Relaxed structures from a DFT study of an adlayer of NH3 on Ru/Si-terminated CsCl-type RuSi(110)

They can include metastable forms and reference structures, such as a clean host or a free molecule. Learned potentials proposed many of the starting structures, and made any amorphous part.

A slab (H12N4Ru32Si32), relaxed in rev-vdW-DF2 with the first 32 atoms held:
80
Lattice="10.1525 0 0 -3.3842 9.5719 0 0 0 22.5" pbc="T T F"
Ru 0.846 1.196 6
Si 3.384 1.196 6
Ru 5.922 1.196 6
Si 8.46 1.196 6
Si 0 3.59 6
Ru 2.538 3.59 6
Si 5.076 3.59 6
Ru 7.614 3.59 6
Ru -0.846 5.982 6
Si 1.692 5.982 6
Ru 4.23 5.982 6
Si 6.768 5.982 6
Si -1.692 8.375 6
Ru 0.846 8.375 6
Si 3.384 8.375 6
Ru 5.922 8.375 6
Si 0 0 8.072
Ru 2.538 0 8.072
Si 5.076 0 8.072
Ru 7.614 0 8.072
Ru -0.846 2.393 8.072
Si 1.692 2.393 8.072
Ru 4.23 2.393 8.072
Si 6.768 2.393 8.072
Si -1.692 4.786 8.072
Ru 0.846 4.786 8.072
Si 3.384 4.786 8.072
Ru 5.922 4.786 8.072
Ru -2.538 7.179 8.072
Si 0 7.179 8.072
Ru 2.538 7.179 8.072
Si 5.076 7.179 8.072
Ru 0.846 1.196 10.127
Ru 5.924 1.196 10.099
Ru 2.54 3.588 10.099
Ru 7.615 3.589 10.127
Ru -0.845 5.981 10.099
Ru 4.23 5.982 10.127
Ru 0.846 8.375 10.127
Ru 5.924 8.374 10.099
Si 3.383 1.195 10.192
Si 8.461 1.198 10.191
Si -0.001 3.588 10.19
Si 5.077 3.591 10.19
Si 1.693 5.984 10.192
Si 6.767 5.981 10.191
Si -1.691 8.377 10.19
Si 3.383 8.374 10.19
Ru 4.236 2.388 12.139
Ru 0.852 4.782 12.139
Ru -2.533 7.174 12.139
Ru 4.236 9.569 12.139
Ru 2.524 0.005 12.21
Si 5.091 0.028 12.206
Si 1.712 2.418 12.205
Si 6.751 2.366 12.205
Ru 9.297 2.404 12.21
Si -1.677 4.814 12.206
Si 3.363 4.762 12.206
Ru 5.908 4.791 12.21
Si -0.017 7.152 12.205
Ru 2.529 7.191 12.21
Si 5.096 7.204 12.205
Si 6.747 9.548 12.206
N -0.799 2.375 14.481
N 5.955 4.748 14.481
N 2.585 7.16 14.481
N -0.813 9.534 14.481
H 2.936 0.858 14.824
H 8.623 1.741 14.825
H 0.109 2.053 14.831
H -0.952 3.32 14.849
H 6.565 4.002 14.831
H 5.014 4.573 14.849
H 6.305 5.649 14.825
H 1.857 6.523 14.825
H 3.494 6.842 14.83
H 2.428 8.105 14.849
H -0.214 8.778 14.83
H -1.756 9.373 14.85

A slab (H15N5Ru32Si32), relaxed in rev-vdW-DF2 with the first 32 atoms held:
84
Lattice="10.1525 0 0 -3.3842 9.5719 0 0 0 22.5" pbc="T T F"
Ru 0.846 1.196 6
Si 3.384 1.196 6
Ru 5.922 1.196 6
Si 8.46 1.196 6
Si 0 3.59 6
Ru 2.538 3.59 6
Si 5.076 3.59 6
Ru 7.614 3.59 6
Ru -0.846 5.982 6
Si 1.692 5.982 6
Ru 4.23 5.982 6
Si 6.768 5.982 6
Si -1.692 8.375 6
Ru 0.846 8.375 6
Si 3.384 8.375 6
Ru 5.922 8.375 6
Si 0 0 8.072
Ru 2.538 0 8.072
Si 5.076 0 8.072
Ru 7.614 0 8.072
Ru -0.846 2.393 8.072
Si 1.692 2.393 8.072
Ru 4.23 2.393 8.072
Si 6.768 2.393 8.072
Si -1.692 4.786 8.072
Ru 0.846 4.786 8.072
Si 3.384 4.786 8.072
Ru 5.922 4.786 8.072
Ru -2.538 7.179 8.072
Si 0 7.179 8.072
Ru 2.538 7.179 8.072
Si 5.076 7.179 8.072
Ru 0.879 1.173 10.106
Ru 5.947 1.177 10.114
Ru 2.511 3.61 10.114
Ru 7.584 3.611 10.108
Ru -0.821 5.966 10.113
Ru 4.234 5.981 10.132
Ru 0.844 8.377 10.133
Ru 5.893 8.394 10.115
Si 3.391 1.2 10.193
Si 8.459 1.196 10.18
Si -0.001 3.589 10.178
Si 5.07 3.585 10.192
Si 1.698 5.992 10.213
Si 6.77 5.989 10.192
Si -1.694 8.367 10.192
Si 3.377 8.367 10.215
Ru -0.84 2.387 12.11
Ru 4.226 2.398 12.136
Ru 7.606 7.182 12.136
Si 0.012 0.003 12.196
Si 5.084 0.033 12.206
Ru 7.614 0.018 12.211
Si 1.693 2.383 12.197
Si 6.771 2.405 12.204
Ru 0.829 4.78 12.206
Si 3.38 4.756 12.207
Ru 5.921 4.787 12.206
Si 8.452 4.779 12.204
Si -0.034 7.16 12.202
Ru 2.546 7.169 12.218
Si 5.098 7.194 12.211
Ru -0.828 9.56 12.208
N 2.392 0.103 14.453
N 7.854 0.276 14.48
H 8.515 1.07 14.474
H 0.163 3.64 14.524
N 0.702 4.517 14.462
N 6.026 4.711 14.456
N 2.457 7.223 14.495
H 1.602 0.701 14.723
H 3.253 0.506 14.84
H 6.841 4.162 14.754
H 5.179 4.263 14.82
H 6.12 5.662 14.829
H 1.493 7.118 14.827
H 2.798 8.135 14.807
H -1.15 8.734 14.83
H 1.605 4.367 14.927
H 3.037 6.498 14.931
H 7.017 0.582 14.989
H 0.168 5.246 14.951
H 4.925 9.07 14.974

A slab (H15N5Ru32Si32), relaxed in rev-vdW-DF2 with the first 32 atoms held:
84
Lattice="10.1525 0 0 -3.3842 9.5719 0 0 0 22.5" pbc="T T F"
Ru 0.846 1.196 6
Si 3.384 1.196 6
Ru 5.922 1.196 6
Si 8.46 1.196 6
Si 0 3.59 6
Ru 2.538 3.59 6
Si 5.076 3.59 6
Ru 7.614 3.59 6
Ru -0.846 5.982 6
Si 1.692 5.982 6
Ru 4.23 5.982 6
Si 6.768 5.982 6
Si -1.692 8.375 6
Ru 0.846 8.375 6
Si 3.384 8.375 6
Ru 5.922 8.375 6
Si 0 0 8.072
Ru 2.538 0 8.072
Si 5.076 0 8.072
Ru 7.614 0 8.072
Ru -0.846 2.393 8.072
Si 1.692 2.393 8.072
Ru 4.23 2.393 8.072
Si 6.768 2.393 8.072
Si -1.692 4.786 8.072
Ru 0.846 4.786 8.072
Si 3.384 4.786 8.072
Ru 5.922 4.786 8.072
Ru -2.538 7.179 8.072
Si 0 7.179 8.072
Ru 2.538 7.179 8.072
Si 5.076 7.179 8.072
Ru 0.821 1.216 10.113
Ru 5.89 1.219 10.107
Ru 2.541 3.588 10.132
Ru 7.641 3.572 10.113
Ru -0.849 5.985 10.132
Ru 4.203 6 10.115
Ru 0.872 8.355 10.115
Ru 5.954 8.353 10.107
Si 3.377 1.192 10.192
Si 8.46 1.195 10.178
Si 0.006 3.599 10.212
Si 5.078 3.597 10.192
Si 1.686 5.974 10.215
Si 6.767 5.975 10.192
Si -1.686 8.379 10.193
Si 3.384 8.374 10.18
Ru 7.612 0 12.11
Ru 5.922 4.786 12.136
Ru -0.844 9.57 12.137
Si 5.076 0.013 12.199
Si 1.686 2.357 12.203
Ru 4.22 2.401 12.207
Si 6.759 2.388 12.2
Ru 9.299 2.38 12.205
Ru 0.842 4.784 12.217
Si 3.41 4.803 12.208
Si 8.431 4.77 12.205
Ru -2.529 7.173 12.208
Si 0.007 7.206 12.21
Ru 2.548 7.19 12.212
Si 5.087 7.183 12.201
Si 6.766 9.563 12.201
H 8.514 1.329 14.528
N 9.129 2.154 14.46
N 4.356 2.301 14.454
N 0.86 4.76 14.495
N 7.488 7.265 14.455
N 2.748 7.49 14.484
H 3.323 8.349 14.464
H 5.182 1.759 14.737
H 6.704 7.863 14.742
H 3.519 1.836 14.824
H 4.441 3.248 14.838
H 1.494 5.497 14.812
H 7.329 6.32 14.822
H -1.798 7.659 14.837
H -0.142 1.925 14.935
H 8.663 2.935 14.935
H 1.207 3.866 14.861
H -0.067 4.942 14.894
H 3.286 6.777 14.991
H 1.881 7.713 14.99

A slab (H15N5Ru32Si32), relaxed in rev-vdW-DF2 with the first 32 atoms held:
84
Lattice="10.1525 0 0 -3.3842 9.5719 0 0 0 22.5" pbc="T T F"
Ru 0.846 1.196 6
Si 3.384 1.196 6
Ru 5.922 1.196 6
Si 8.46 1.196 6
Si 0 3.59 6
Ru 2.538 3.59 6
Si 5.076 3.59 6
Ru 7.614 3.59 6
Ru -0.846 5.982 6
Si 1.692 5.982 6
Ru 4.23 5.982 6
Si 6.768 5.982 6
Si -1.692 8.375 6
Ru 0.846 8.375 6
Si 3.384 8.375 6
Ru 5.922 8.375 6
Si 0 0 8.072
Ru 2.538 0 8.072
Si 5.076 0 8.072
Ru 7.614 0 8.072
Ru -0.846 2.393 8.072
Si 1.692 2.393 8.072
Ru 4.23 2.393 8.072
Si 6.768 2.393 8.072
Si -1.692 4.786 8.072
Ru 0.846 4.786 8.072
Si 3.384 4.786 8.072
Ru 5.922 4.786 8.072
Ru -2.538 7.179 8.072
Si 0 7.179 8.072
Ru 2.538 7.179 8.072
Si 5.076 7.179 8.072
Ru 0.883 1.175 10.103
Ru 5.919 1.197 10.094
Ru 2.504 3.618 10.117
Ru 7.582 3.617 10.103
Ru -0.807 5.96 10.117
Ru 4.228 5.981 10.137
Ru 0.845 8.373 10.137
Ru 5.924 8.372 10.094
Si 3.386 1.202 10.192
Si 8.459 1.195 10.151
Si -0.003 3.585 10.186
Si 5.073 3.586 10.194
Si 1.698 5.99 10.232
Si 6.773 5.986 10.192
Si -1.695 8.371 10.195
Si 3.385 8.376 10.201
Ru 7.63 0.022 12.125
Ru 4.221 2.398 12.133
Ru 9.288 2.368 12.094
Ru -2.53 7.171 12.134
Ru 2.536 0.003 12.211
Si 5.095 0.043 12.205
Si 1.683 2.391 12.201
Si 6.771 2.375 12.245
Ru 0.835 4.769 12.235
Si 3.385 4.766 12.206
Ru 5.925 4.785 12.211
Si 8.461 4.777 12.202
Si -0.019 7.173 12.206
Ru 2.549 7.195 12.23
Si 5.111 7.211 12.206
Si 6.75 9.569 12.245
N 2.459 0.07 14.463
N 0.771 4.679 14.485
N 6.012 4.732 14.463
N 2.689 7.393 14.5
H 3.275 8.23 14.628
H 3.361 0.391 14.833
H 1.734 0.725 14.774
H 8.999 1.945 14.756
H 0.215 3.878 14.847
H 5.206 4.207 14.821
H 6.872 4.266 14.773
H 6.013 5.687 14.835
H -1.148 8.707 14.823
H 1.72 4.583 14.862
H 0.349 5.535 14.861
H 3.156 6.606 14.963
H 1.791 7.561 14.964
N 9.271 2.317 15.683
H -0.431 1.542 16.18
H 8.395 2.502 16.183

A slab (H15N5Ru32Si32), relaxed in rev-vdW-DF2 with the first 32 atoms held:
84
Lattice="10.1525 0 0 -3.3842 9.5719 0 0 0 22.5" pbc="T T F"
Ru 0.846 1.196 6
Si 3.384 1.196 6
Ru 5.922 1.196 6
Si 8.46 1.196 6
Si 0 3.59 6
Ru 2.538 3.59 6
Si 5.076 3.59 6
Ru 7.614 3.59 6
Ru -0.846 5.982 6
Si 1.692 5.982 6
Ru 4.23 5.982 6
Si 6.768 5.982 6
Si -1.692 8.375 6
Ru 0.846 8.375 6
Si 3.384 8.375 6
Ru 5.922 8.375 6
Si 0 0 8.072
Ru 2.538 0 8.072
Si 5.076 0 8.072
Ru 7.614 0 8.072
Ru -0.846 2.393 8.072
Si 1.692 2.393 8.072
Ru 4.23 2.393 8.072
Si 6.768 2.393 8.072
Si -1.692 4.786 8.072
Ru 0.846 4.786 8.072
Si 3.384 4.786 8.072
Ru 5.922 4.786 8.072
Ru -2.538 7.179 8.072
Si 0 7.179 8.072
Ru 2.538 7.179 8.072
Si 5.076 7.179 8.072
Ru 0.85 1.196 10.094
Ru 5.886 1.218 10.103
Ru 2.539 3.592 10.137
Ru 7.612 3.593 10.094
Ru -0.844 5.984 10.137
Ru 4.191 6.005 10.117
Ru 0.88 8.346 10.117
Ru 5.955 8.348 10.103
Si 3.382 1.191 10.192
Si 8.462 1.198 10.151
Si -0.001 3.589 10.201
Si 5.078 3.594 10.195
Si 1.687 5.975 10.232
Si 6.763 5.979 10.192
Si -1.689 8.379 10.194
Si 3.388 8.38 10.186
Ru 7.632 0.026 12.093
Ru 9.291 2.37 12.125
Ru 5.914 4.793 12.133
Ru -0.836 9.566 12.133
Si -0.004 0.018 12.245
Si 5.085 0.002 12.201
Si 1.673 2.349 12.205
Ru 4.232 2.39 12.212
Si 6.786 2.396 12.244
Ru 0.834 4.77 12.23
Si 3.403 4.792 12.206
Si 8.426 4.754 12.206
Si -0.001 7.198 12.206
Ru 2.549 7.195 12.236
Si 5.075 7.188 12.202
Ru 7.611 7.18 12.211
N 4.308 2.318 14.464
N 0.697 4.569 14.499
N 7.521 7.226 14.463
N 2.611 7.29 14.485
H 0.114 3.732 14.628
H 7.904 0.466 14.758
H 5.038 1.668 14.773
H 3.409 1.988 14.831
H 4.523 3.253 14.827
H 7.484 6.268 14.827
H -1.81 7.718 14.829
H 6.677 7.72 14.772
H 3.159 8.096 14.846
H 3.04 6.438 14.862
H 1.661 7.379 14.861
H 1.597 4.403 14.962
H 0.23 5.356 14.964
N 7.629 0.095 15.684
H 7.183 0.873 16.182
H 5.119 9.477 16.186

A slab (H18N6Ru32Si32), relaxed in rev-vdW-DF2 with the first 32 atoms held:
88
Lattice="10.1525 0 0 -3.3842 9.5719 0 0 0 22.5" pbc="T T F"
Ru 0.846 1.196 6
Si 3.384 1.196 6
Ru 5.922 1.196 6
Si 8.46 1.196 6
Si 0 3.59 6
Ru 2.538 3.59 6
Si 5.076 3.59 6
Ru 7.614 3.59 6
Ru -0.846 5.982 6
Si 1.692 5.982 6
Ru 4.23 5.982 6
Si 6.768 5.982 6
Si -1.692 8.375 6
Ru 0.846 8.375 6
Si 3.384 8.375 6
Ru 5.922 8.375 6
Si 0 0 8.072
Ru 2.538 0 8.072
Si 5.076 0 8.072
Ru 7.614 0 8.072
Ru -0.846 2.393 8.072
Si 1.692 2.393 8.072
Ru 4.23 2.393 8.072
Si 6.768 2.393 8.072
Si -1.692 4.786 8.072
Ru 0.846 4.786 8.072
Si 3.384 4.786 8.072
Ru 5.922 4.786 8.072
Ru -2.538 7.179 8.072
Si 0 7.179 8.072
Ru 2.538 7.179 8.072
Si 5.076 7.179 8.072
Ru 0.885 1.168 10.11
Ru 5.939 1.182 10.106
Ru 2.499 3.618 10.11
Ru 7.598 3.604 10.105
Ru -0.851 5.987 10.134
Ru 4.237 5.978 10.127
Ru 0.851 8.371 10.134
Ru 5.916 8.38 10.127
Si 3.388 1.189 10.183
Si 8.457 1.193 10.179
Si -0.004 3.597 10.183
Si 5.08 3.593 10.179
Si 1.696 5.99 10.217
Si 6.769 5.989 10.213
Si -1.696 8.368 10.218
Si 3.383 8.369 10.213
Ru -0.815 2.365 12.116
Ru 4.199 2.421 12.116
Si 0.015 0.024 12.197
Si 5.093 0.05 12.197
Ru 7.579 0.042 12.204
Si 1.692 2.394 12.162
Si 6.768 2.393 12.203
Ru 5.958 4.745 12.204
Si 8.445 4.736 12.196
Ru 0.783 4.819 12.219
Si 3.37 4.762 12.196
Ru 2.605 7.136 12.219
Si 0 7.179 12.177
Si 5.076 7.179 12.203
Ru 7.548 7.221 12.22
Ru -0.782 9.54 12.221
N 7.838 0.245 14.483
N 2.486 0.388 14.471
H 8.582 0.961 14.517
H 4.953 3.845 14.526
N 0.898 4.407 14.469
N 5.703 4.553 14.481
N -2.314 7.046 14.483
N 2.319 7.308 14.482
H 3.083 1.225 14.552
H 0.29 3.579 14.559
H 1.327 7.15 14.708
H -1.333 7.262 14.708
H 1.536 0.653 14.769
H 1.845 4.133 14.765
H 7.667 6.083 14.789
H 2.552 8.255 14.794
H 7.019 0.634 14.967
H 6.522 4.16 14.961
H 5.381 5.393 14.981
H 2.889 6.642 15.019
H 7.232 7.672 15.027
H 4.789 8.985 14.989
H 0.54 5.13 15.104
H -0.529 9.248 15.112

A slab (H18N6Ru32Si32), relaxed in rev-vdW-DF2 with the first 32 atoms held:
88
Lattice="10.1525 0 0 -3.3842 9.5719 0 0 0 22.5" pbc="T T F"
Ru 0.846 1.196 6
Si 3.384 1.196 6
Ru 5.922 1.196 6
Si 8.46 1.196 6
Si 0 3.59 6
Ru 2.538 3.59 6
Si 5.076 3.59 6
Ru 7.614 3.59 6
Ru -0.846 5.982 6
Si 1.692 5.982 6
Ru 4.23 5.982 6
Si 6.768 5.982 6
Si -1.692 8.375 6
Ru 0.846 8.375 6
Si 3.384 8.375 6
Ru 5.922 8.375 6
Si 0 0 8.072
Ru 2.538 0 8.072
Si 5.076 0 8.072
Ru 7.614 0 8.072
Ru -0.846 2.393 8.072
Si 1.692 2.393 8.072
Ru 4.23 2.393 8.072
Si 6.768 2.393 8.072
Si -1.692 4.786 8.072
Ru 0.846 4.786 8.072
Si 3.384 4.786 8.072
Ru 5.922 4.786 8.072
Ru -2.538 7.179 8.072
Si 0 7.179 8.072
Ru 2.538 7.179 8.072
Si 5.076 7.179 8.072
Ru 0.839 1.201 10.127
Ru 5.904 1.207 10.105
Ru 2.544 3.585 10.127
Ru 7.633 3.579 10.106
Ru -0.84 5.979 10.134
Ru 4.19 6.01 10.11
Ru 5.963 8.348 10.11
Ru 0.84 8.379 10.134
Si 3.378 1.193 10.213
Si 8.463 1.201 10.179
Si 0.006 3.592 10.213
Si 5.074 3.585 10.179
Si 1.686 5.976 10.218
Si 6.777 5.981 10.183
Si -1.686 8.382 10.218
Si 3.376 8.377 10.183
Ru 5.885 4.806 12.116
Ru 4.268 9.551 12.116
Ru 2.476 0.049 12.22
Si 5.12 0.032 12.195
Si 1.692 2.393 12.203
Ru 4.282 2.373 12.203
Si 6.768 2.393 12.204
Ru 9.254 2.413 12.204
Ru 0.908 4.737 12.22
Si 3.401 4.808 12.196
Si 8.418 4.754 12.197
Ru -2.486 7.129 12.221
Si 0 7.179 12.177
Ru 2.485 7.228 12.22
Si 5.076 7.179 12.162
Si 6.752 9.55 12.197
H 8.739 1.159 14.521
N 9.161 2.101 14.482
N 4.368 2.677 14.479
H 4.78 3.622 14.529
N 0.64 4.952 14.483
H 6.633 6.263 14.55
N 7.229 7.1 14.472
N 2.916 7.254 14.47
N -0.636 9.403 14.483
H 3.502 8.097 14.556
H 0.496 5.946 14.707
H -0.544 8.403 14.707
H 3.616 0.287 14.781
H -0.2 4.45 14.786
H 3.482 6.447 14.767
H 6.669 7.912 14.77
H 1.971 0.22 15.033
H 5.012 2.038 14.962
H -0.093 2.071 14.98
H 3.466 2.693 14.974
H 8.52 2.742 14.968
H 1.44 4.604 15.027
H -2.132 6.981 15.115
H 2.118 7.361 15.108

A slab (H18N6Ru32Si32), relaxed in rev-vdW-DF2 with the first 32 atoms held:
88
Lattice="10.1525 0 0 -3.3842 9.5719 0 0 0 22.5" pbc="T T F"
Ru 0.846 1.196 6
Si 3.384 1.196 6
Ru 5.922 1.196 6
Si 8.46 1.196 6
Si 0 3.59 6
Ru 2.538 3.59 6
Si 5.076 3.59 6
Ru 7.614 3.59 6
Ru -0.846 5.982 6
Si 1.692 5.982 6
Ru 4.23 5.982 6
Si 6.768 5.982 6
Si -1.692 8.375 6
Ru 0.846 8.375 6
Si 3.384 8.375 6
Ru 5.922 8.375 6
Si 0 0 8.072
Ru 2.538 0 8.072
Si 5.076 0 8.072
Ru 7.614 0 8.072
Ru -0.846 2.393 8.072
Si 1.692 2.393 8.072
Ru 4.23 2.393 8.072
Si 6.768 2.393 8.072
Si -1.692 4.786 8.072
Ru 0.846 4.786 8.072
Si 3.384 4.786 8.072
Ru 5.922 4.786 8.072
Ru -2.538 7.179 8.072
Si 0 7.179 8.072
Ru 2.538 7.179 8.072
Si 5.076 7.179 8.072
Ru 0.886 1.168 10.11
Ru 5.939 1.182 10.106
Ru 2.499 3.618 10.11
Ru 7.598 3.604 10.105
Ru -0.851 5.987 10.134
Ru 4.237 5.979 10.127
Ru 0.851 8.371 10.135
Ru 5.916 8.38 10.128
Si 3.388 1.189 10.184
Si 8.457 1.193 10.179
Si -0.004 3.597 10.182
Si 5.079 3.593 10.178
Si 1.696 5.99 10.217
Si 6.77 5.99 10.212
Si -1.696 8.368 10.219
Si 3.383 8.369 10.213
Ru -0.814 2.364 12.115
Ru 4.199 2.422 12.116
Si 0.017 0.022 12.199
Ru 7.579 0.042 12.205
Si 5.093 0.05 12.198
Si 1.692 2.395 12.161
Si 6.768 2.394 12.203
Ru 5.959 4.746 12.202
Si 8.445 4.732 12.194
Ru 0.782 4.818 12.219
Si 3.371 4.762 12.197
Ru 2.603 7.137 12.22
Si -0.002 7.179 12.177
Si 5.075 7.181 12.203
Ru 7.548 7.22 12.22
Ru -0.781 9.54 12.223
N 7.837 0.243 14.483
N 2.494 0.407 14.477
H 8.584 0.955 14.52
H 3.059 1.268 14.532
H 4.962 3.877 14.546
N 0.899 4.407 14.469
N 5.716 4.577 14.475
N -2.306 7.032 14.485
N 2.316 7.312 14.484
H 0.298 3.573 14.557
H 1.329 7.131 14.712
H -1.377 7.409 14.713
H 1.539 0.639 14.788
H 1.848 4.14 14.767
H 7.845 6.046 14.768
H 2.526 8.266 14.791
H 6.541 4.189 14.95
H 7.018 0.635 14.965
H 5.412 5.431 14.962
H 2.901 6.662 15.023
H 7.144 7.535 15.043
H 4.782 8.981 14.988
H 0.534 5.125 15.106
H -0.48 9.298 15.128

A slab (H18N6Ru32Si32), relaxed in rev-vdW-DF2 with the first 32 atoms held:
88
Lattice="10.1525 0 0 -3.3842 9.5719 0 0 0 22.5" pbc="T T F"
Ru 0.846 1.196 6
Si 3.384 1.196 6
Ru 5.922 1.196 6
Si 8.46 1.196 6
Si 0 3.59 6
Ru 2.538 3.59 6
Si 5.076 3.59 6
Ru 7.614 3.59 6
Ru -0.846 5.982 6
Si 1.692 5.982 6
Ru 4.23 5.982 6
Si 6.768 5.982 6
Si -1.692 8.375 6
Ru 0.846 8.375 6
Si 3.384 8.375 6
Ru 5.922 8.375 6
Si 0 0 8.072
Ru 2.538 0 8.072
Si 5.076 0 8.072
Ru 7.614 0 8.072
Ru -0.846 2.393 8.072
Si 1.692 2.393 8.072
Ru 4.23 2.393 8.072
Si 6.768 2.393 8.072
Si -1.692 4.786 8.072
Ru 0.846 4.786 8.072
Si 3.384 4.786 8.072
Ru 5.922 4.786 8.072
Ru -2.538 7.179 8.072
Si 0 7.179 8.072
Ru 2.538 7.179 8.072
Si 5.076 7.179 8.072
Ru 0.885 1.168 10.11
Ru 5.939 1.182 10.106
Ru 2.499 3.618 10.11
Ru 7.598 3.604 10.106
Ru -0.851 5.987 10.134
Ru 4.237 5.978 10.127
Ru 0.851 8.371 10.134
Ru 5.916 8.38 10.127
Si 3.388 1.189 10.183
Si 8.457 1.193 10.179
Si -0.004 3.597 10.183
Si 5.079 3.593 10.179
Si 1.696 5.99 10.218
Si 6.769 5.989 10.213
Si -1.696 8.368 10.218
Si 3.383 8.369 10.213
Ru -0.815 2.365 12.116
Ru 4.199 2.421 12.116
Si 0.015 0.024 12.197
Ru 7.579 0.041 12.204
Si 5.092 0.05 12.196
Si 1.692 2.393 12.162
Si 6.768 2.393 12.203
Ru 5.958 4.745 12.204
Si 8.444 4.736 12.196
Ru 0.782 4.818 12.22
Si 3.369 4.762 12.197
Ru 2.604 7.137 12.22
Si 0 7.179 12.177
Si 5.076 7.179 12.203
Ru 7.548 7.221 12.22
Ru -0.782 9.539 12.22
N 7.835 0.238 14.482
N 2.488 0.385 14.471
H 8.584 0.947 14.523
H 4.952 3.844 14.525
N 0.897 4.403 14.47
N 5.702 4.551 14.481
N -2.314 7.044 14.484
N 2.316 7.313 14.483
H 3.086 1.221 14.553
H 0.298 3.568 14.555
H 1.333 7.111 14.711
H -1.333 7.256 14.71
H 1.538 0.649 14.771
H 1.846 4.137 14.769
H 7.661 6.082 14.788
H 2.505 8.272 14.789
H 7.015 0.632 14.963
H 6.521 4.157 14.961
H 5.382 5.39 14.982
H 2.916 6.677 15.025
H 7.233 7.673 15.027
H 4.774 8.973 14.985
H 0.529 5.118 15.109
H -0.527 9.243 15.11

A slab (H21N7Ru32Si32), relaxed in rev-vdW-DF2 with the first 32 atoms held:
92
Lattice="10.1525 0 0 -3.3842 9.5719 0 0 0 22.5" pbc="T T F"
Ru 0.846 1.196 6
Si 3.384 1.196 6
Ru 5.922 1.196 6
Si 8.46 1.196 6
Si 0 3.59 6
Ru 2.538 3.59 6
Si 5.076 3.59 6
Ru 7.614 3.59 6
Ru -0.846 5.982 6
Si 1.692 5.982 6
Ru 4.23 5.982 6
Si 6.768 5.982 6
Si -1.692 8.375 6
Ru 0.846 8.375 6
Si 3.384 8.375 6
Ru 5.922 8.375 6
Si 0 0 8.072
Ru 2.538 0 8.072
Si 5.076 0 8.072
Ru 7.614 0 8.072
Ru -0.846 2.393 8.072
Si 1.692 2.393 8.072
Ru 4.23 2.393 8.072
Si 6.768 2.393 8.072
Si -1.692 4.786 8.072
Ru 0.846 4.786 8.072
Si 3.384 4.786 8.072
Ru 5.922 4.786 8.072
Ru -2.538 7.179 8.072
Si 0 7.179 8.072
Ru 2.538 7.179 8.072
Si 5.076 7.179 8.072
Ru 0.859 1.188 10.127
Ru 5.877 1.229 10.112
Ru 2.528 3.595 10.132
Ru 7.625 3.58 10.124
Ru -0.853 5.988 10.126
Ru 4.241 5.972 10.129
Ru 0.859 8.367 10.124
Ru 5.932 8.368 10.102
Si 3.378 1.193 10.211
Si 8.47 1.199 10.177
Si 0 3.591 10.21
Si 5.077 3.596 10.213
Si 1.691 5.982 10.212
Si 6.767 5.978 10.205
Si -1.689 8.376 10.204
Si 3.384 8.364 10.177
Ru 7.556 0.04 12.115
Ru -0.763 2.323 12.207
Si 1.692 2.399 12.166
Si 6.783 2.381 12.162
Ru 4.146 2.45 12.233
Ru 6.011 4.726 12.221
Ru 0.755 4.848 12.22
Si 3.368 4.78 12.166
Si 8.459 4.76 12.178
Ru 2.633 7.125 12.212
Si 0.03 7.186 12.182
Si 5.091 7.239 12.184
Ru 7.538 7.232 12.204
Ru -0.76 9.503 12.219
Si 6.716 9.54 12.183
Si 1.707 9.566 12.158
N -2.234 6.956 14.448
N 2.145 0.289 14.484
N 4.641 2.106 14.469
N 8.966 2.343 14.467
N 1.08 4.619 14.465
N 5.492 5.066 14.49
N 2.506 7.58 14.493
H 3.006 8.484 14.513
H 4.66 1.092 14.64
H 2.194 1.308 14.624
H 8.347 1.526 14.58
H 5.602 2.435 14.634
H 4.543 4.689 14.618
H 7.899 5.947 14.647
H 1.168 0.02 14.661
H 1.329 3.645 14.692
H 1.881 5.202 14.731
H 5.427 6.079 14.66
H -1.28 7.279 14.656
H 8.438 3.179 14.761
H 1.543 7.747 14.822
H 0.275 4.897 15.041
H -0.385 2.222 15.099
H 7.265 7.43 15.085
H 4.022 2.543 15.166
H 6.104 4.656 15.21
H 2.979 6.957 15.161
H -0.646 9.407 15.194
